Relaxed point defects in ScZr4N5 (C2/m)

Each is one defect in a periodic cell, named by the atoms that it adds and removes. Nearby atoms may have rearranged, and its site needn't be the most stable one. Unless it was free, the lattice is the bulk crystal's, which may come from another functional.

One N vacancy (N39Sc8Zr32), relaxed in r2SCAN:
79
Lattice="3.9029 -6.4606 -6.8868 -3.9029 -6.4606 6.8868 -2.908 0 -13.7671" pbc="T T T"
Zr 0.057 -6.461 -15.102
N -1.468 -8.088 -14.428
N -1.468 -4.833 -14.428
Sc -2.88 -6.461 -13.788
N 1.005 -6.461 -13.081
Zr -0.492 -8.073 -12.408
Zr -0.492 -4.848 -12.408
N -1.937 -9.69 -11.722
N -1.954 -6.461 -11.712
N -1.937 -3.231 -11.722
Zr -3.382 -11.283 -11.038
Zr -3.41 -8.089 -11.03
Zr 1.934 -6.461 -11.028
Zr -3.41 -4.832 -11.03
Zr -3.382 -1.639 -11.038
N 0.497 -8.091 -10.327
N 0.497 -4.83 -10.327
Zr -0.974 -9.684 -9.621
Zr -0.939 -6.461 -9.625
Zr -0.974 -3.237 -9.621
N -2.388 -11.296 -8.919
N -2.424 -8.077 -8.927
N 2.949 -6.461 -8.942
N -2.424 -4.844 -8.927
N -2.388 -1.625 -8.919
Zr -3.878 -9.737 -8.274
Zr -3.875 -6.461 -8.277
Zr -3.878 -3.184 -8.274
Zr 1.486 -8.073 -8.246
Zr 1.486 -4.848 -8.246
N 0.006 -9.692 -7.558
N -5.346 -8.074 -7.554
N -0.01 -6.461 -7.573
N -5.346 -4.848 -7.554
N 0.006 -3.229 -7.558
Sc -1.451 -11.307 -6.887
Sc -1.457 -8.075 -6.88
Sc 3.875 -6.461 -6.866
Sc -1.457 -4.846 -6.88
Sc -1.451 -1.614 -6.887
N -2.914 -9.69 -6.21
N 2.463 -8.088 -6.226
N -2.912 -6.461 -6.212
N 2.463 -4.833 -6.226
N -2.914 -3.231 -6.21
Zr 0.938 -6.461 -5.551
Zr 0.97 -9.645 -5.493
Zr -4.401 -8.065 -5.505
Zr -4.401 -4.856 -5.505
Zr 0.97 -3.276 -5.493
N -0.484 -11.305 -4.84
N -0.52 -8.086 -4.848
N -5.835 -6.461 -4.846
N -0.52 -4.836 -4.848
N -0.484 -1.617 -4.84
Zr -1.934 -9.698 -4.146
Zr -1.91 -6.461 -4.147
Zr -1.934 -3.223 -4.146
N -3.405 -8.07 -3.44
N -3.405 -4.851 -3.44
Zr 0.502 -11.293 -2.737
Zr 0.474 -8.099 -2.729
Zr -4.901 -6.461 -2.733
Zr 0.474 -4.822 -2.729
Zr 0.502 -1.629 -2.737
N -0.971 -9.692 -2.045
N -0.976 -6.461 -2.035
N -0.971 -3.229 -2.045
Zr -2.41 -8.065 -1.375
Zr -2.41 -4.856 -1.375
N -3.899 -6.461 -0.669
Sc 0 -9.691 0
Sc 0 -3.23 0
N -1.464 -8.074 0.674
N -1.464 -4.848 0.674
Zr -2.936 -6.461 1.397
N -1.951 -9.672 3.443
N -1.951 -6.461 3.443
N -1.951 -3.25 3.443
